Relaxed crystal structures

YAlGe (Cmcm), relaxed in PBE:
{"group": "Cmcm", "cell": {"a": 4.07, "b": 10.466, "c": 5.778}, "sites": [["Y", "4c", 0, 0.3106, 0.25], ["Al", "4a", 0, 0, 0], ["Ge", "4c", 0, 0.606, 0.25]]}

ScAlGe (Cmcm), relaxed in PBE:
{"group": "Cmcm", "cell": {"a": 3.956, "b": 9.95, "c": 5.54}, "sites": [["Sc", "4c", 0, 0.3138, 0.25], ["Al", "4a", 0, 0, 0], ["Ge", "4c", 0, 0.6169, 0.25]]}

LiScGe (P-62m), relaxed in PBE:
{"group": "P-62m", "cell": {"a": 6.673, "c": 4.096}, "sites": [["Sc", "3g", 0.5664, 0, 0.5], ["Li", "3f", 0.2336, 0, 0], ["Ge", "2c", "1/3", "2/3", 0], ["Ge", "1b", 0, 0, 0.5]]}

LiSc2GeSi (Cmmm), relaxed in PBE:
{"group": "Cmmm", "cell": {"a": 9.663, "b": 9.578, "c": 3.987}, "sites": [["Ge", "4g", 0.1297, 0, 0], ["Si", "4i", 0, 0.3759, 0], ["Li", "4e", 0.25, 0.25, 0], ["Sc", "4j", 0, 0.1772, 0.5], ["Sc", "4h", 0.328, 0, 0.5]]}

Sc2MgGeSi (Cmmm), relaxed in PBE:
{"group": "Cmmm", "cell": {"a": 9.863, "b": 9.813, "c": 3.949}, "sites": [["Ge", "4g", 0.126, 0, 0], ["Si", "4i", 0, 0.3791, 0], ["Mg", "4e", 0.25, 0.25, 0], ["Sc", "4j", 0, 0.1792, 0.5], ["Sc", "4h", 0.3267, 0, 0.5]]}

Ca2Sc3Ge2Si2 (P21/c), relaxed in PBE:
{"group": "P2_1/c", "cell": {"a": 7.51, "b": 7.543, "c": 7.168, "beta": 107.08}, "sites": [["Ca", "4e", 0.3061, 0.6775, 0.9299], ["Sc", "4e", 0.2501, 0.325, 0.2489], ["Sc", "2a", 0, 0, 0], ["Ge", "4e", 0.4163, 0.0381, 0.1303], ["Si", "4e", 0.0021, 0.1158, 0.3743]]}

ScTiGe (I4/mmm), relaxed in PBE:
{"group": "I4/mmm", "cell": {"a": 3.887, "c": 14.795}, "sites": [["Ti", "4c", 0, 0.5, 0], ["Sc", "4e", 0, 0, 0.3252], ["Ge", "4e", 0, 0, 0.1318]]}

Ca2Sc3Ge2Si3 (Cmcm), relaxed in PBE:
{"group": "Cmcm", "cell": {"a": 4.173, "b": 52.245, "c": 3.784}, "sites": [["Ca", "4c", 0, 0.5309, 0.25], ["Ca", "4c", 0, 0.922, 0.25], ["Sc", "4c", 0, 0.135, 0.25], ["Sc", "4c", 0, 0.7287, 0.25], ["Sc", "4c", 0, 0.3227, 0.25], ["Ge", "4c", 0, 0.9841, 0.25], ["Ge", "4c", 0, 0.5939, 0.25], ["Si", "4c", 0, 0.1879, 0.25], ["Si", "4c", 0, 0.3747, 0.25], ["Si", "4c", 0, 0.7815, 0.25]]}

CaScGeSi (Pmmn), relaxed in PBE:
{"group": "Pmmn", "origin": 2, "cell": {"a": 4.219, "b": 3.81, "c": 10.59}, "sites": [["Ca", "2a", 0.25, 0.25, 0.8838], ["Ge", "2a", 0.25, 0.25, 0.1925], ["Si", "2b", 0.25, 0.75, 0.3472], ["Sc", "2b", 0.25, 0.75, 0.6042]]}

Ca3Sc7Ge4Si4 (P1), relaxed in PBE:
{"group": "P1", "cell": {"a": 7.448, "b": 7.474, "c": 7.121, "alpha": 90.48, "beta": 107.32, "gamma": 90.09}, "sites": [["Sc", "1a", 0.286, 0.6775, 0.924], ["Ca", "1a", 0.6932, 0.1681, 0.5773], ["Ca", "1a", 0.6907, 0.3167, 0.0746], ["Ca", "1a", 0.3053, 0.8157, 0.438], ["Sc", "1a", 0.2504, 0.3189, 0.2543], ["Sc", "1a", 0.7489, 0.8167, 0.2573], ["Sc", "1a", 0.7491, 0.6659, 0.7576], ["Sc", "1a", 0.2459, 0.1665, 0.7556], ["Sc", "1a", 0.0003, -0.0106, 0.0091], ["Sc", "1a", -0.0004, 0.4922, 0.5057], ["Ge", "1a", 0.4091, 0.0197, 0.1339], ["Ge", "1a", 0.5762, 0.5325, 0.3702], ["Ge", "1a", 0.5715, 0.9453, 0.8725], ["Ge", "1a", 0.4105, 0.4596, 0.6481], ["Si", "1a", 0.0006, 0.1111, 0.3789], ["Si", "1a", 0.0072, 0.6142, 0.1313], ["Si", "1a", 0.0039, 0.8652, 0.6384], ["Si", "1a", 0.0053, 0.382, 0.8796]]}
